Relaxed surfaces of CaCu5 (P6/mmm)

Miller indices refer to the conventional cell with roughly a = 5.0 Å, c = 4.0 Å. A slab's termination, or an adsorbate's site, needn't be the most stable one. Unless it was free, the lattice is the bulk crystal's, which may come from another functional.

A (10-10) slab with H2O added as an adsorbate (Ca4Cu20H2O), relaxed in r2SCAN with the first 12 atoms held:
27
Lattice="3.9895 5.0596 0 -3.9895 5.0596 0 0 0 22.323" pbc="T T F"
Cu 0 2.53 6.458
Cu 0 7.589 6.458
Cu -1.995 3.765 7.074
Cu 1.995 3.765 7.074
Cu -1.995 6.354 7.074
Cu 1.995 6.354 7.074
Cu 0 0 7.575
Cu 0 5.06 7.575
Ca 0 2.53 9.181
Cu -1.995 5.06 9.181
Cu 1.995 5.06 9.181
Ca 0 7.589 9.181
Cu -3.978 5.06 10.715
Cu -0.012 5.06 10.715
Cu 1.995 3.806 11.313
Cu 1.995 6.303 11.337
Cu -1.995 3.806 11.407
Cu -1.995 6.311 11.41
Cu 0 2.516 12.086
Cu 0 7.576 12.086
Cu 1.995 2.732 13.442
Cu 1.995 7.433 13.445
Ca -3.947 5.027 13.686
Ca -0.043 5.027 13.686
H -1.995 6.473 15.099
O -1.995 5.46 15.236
H -1.995 5.294 16.19

A (10-10) slab with H2O added as an adsorbate (Ca4Cu20H2O), relaxed in r2SCAN with the first 12 atoms held:
27
Lattice="3.9895 5.0596 0 -3.9895 5.0596 0 0 0 22.323" pbc="T T F"
Cu 0 2.53 6.458
Cu 0 7.589 6.458
Cu -1.995 3.765 7.074
Cu 1.995 3.765 7.074
Cu -1.995 6.354 7.074
Cu 1.995 6.354 7.074
Cu 0 0 7.575
Cu 0 5.06 7.575
Ca 0 2.53 9.181
Cu -1.995 5.06 9.181
Cu 1.995 5.06 9.181
Ca 0 7.589 9.181
Cu 0 0.007 10.727
Cu 0 5.054 10.682
Cu -1.994 3.818 11.384
Cu 1.994 3.818 11.384
Cu -1.982 6.31 11.37
Cu 1.982 6.31 11.37
Cu 0 2.525 12.049
Cu 0 7.617 12.086
Cu -2.009 7.569 13.445
Cu 2.009 7.569 13.445
Ca 0 5.044 13.609
Ca 0.001 0.063 13.744
H -0.764 8.387 15.653
H 0.764 8.389 15.661
O -0.002 8.981 15.812

A (10-10) slab with NH3 added as an adsorbate (Ca4Cu20H3N), relaxed in r2SCAN with the first 12 atoms held:
28
Lattice="3.9895 5.0596 0 -3.9895 5.0596 0 0 0 22.323" pbc="T T F"
Cu 0 2.53 6.458
Cu 0 7.589 6.458
Cu -1.995 3.765 7.074
Cu 1.995 3.765 7.074
Cu -1.995 6.354 7.074
Cu 1.995 6.354 7.074
Cu 0 0 7.575
Cu 0 5.06 7.575
Ca 0 2.53 9.181
Cu -1.995 5.06 9.181
Cu 1.995 5.06 9.181
Ca 0 7.589 9.181
Cu 0 5.063 10.676
Cu -0.001 10.115 10.724
Cu -1.984 3.81 11.372
Cu 1.982 3.81 11.375
Cu -1.992 6.302 11.383
Cu 1.99 6.302 11.384
Cu -0.001 2.501 12.088
Cu -0.001 7.601 12.063
Cu -2.008 2.548 13.452
Cu 2.004 2.542 13.453
Ca -0.003 5.062 13.588
Ca 0.001 10.088 13.729
N -0.056 0.726 16.096
H -0.871 1.335 16.143
H 0.754 1.334 16.199
H 3.906 5.152 16.888

A (10-10) slab with NH3 added as an adsorbate (Ca4Cu20H3N), relaxed in r2SCAN with the first 12 atoms held:
28
Lattice="3.9895 5.0596 0 -3.9895 5.0596 0 0 0 22.323" pbc="T T F"
Ca 0 0 6.226
Ca 0 5.06 6.226
Cu -1.995 2.53 6.369
Cu 1.995 2.53 6.369
Cu 0 2.53 7.727
Cu 0 7.589 7.727
Cu -1.995 3.795 8.451
Cu 1.995 3.795 8.451
Cu -1.995 6.325 8.451
Cu 1.995 6.325 8.451
Cu 0 0 9.181
Cu 0 5.06 9.181
Ca 0 7.581 10.639
Ca 0 2.541 10.68
Cu -1.991 5.065 10.652
Cu 1.991 5.065 10.652
Cu 0 10.097 12.23
Cu 0 5.06 12.3
Cu -2.004 6.376 12.729
Cu 2.004 6.376 12.729
Cu -1.988 3.768 12.756
Cu 1.988 3.768 12.756
Cu 0 7.597 13.366
Cu 0 2.564 13.549
H 0 0.788 15.365
N -0.002 1.796 15.497
H -0.829 2.042 16.028
H 0.822 2.044 16.032
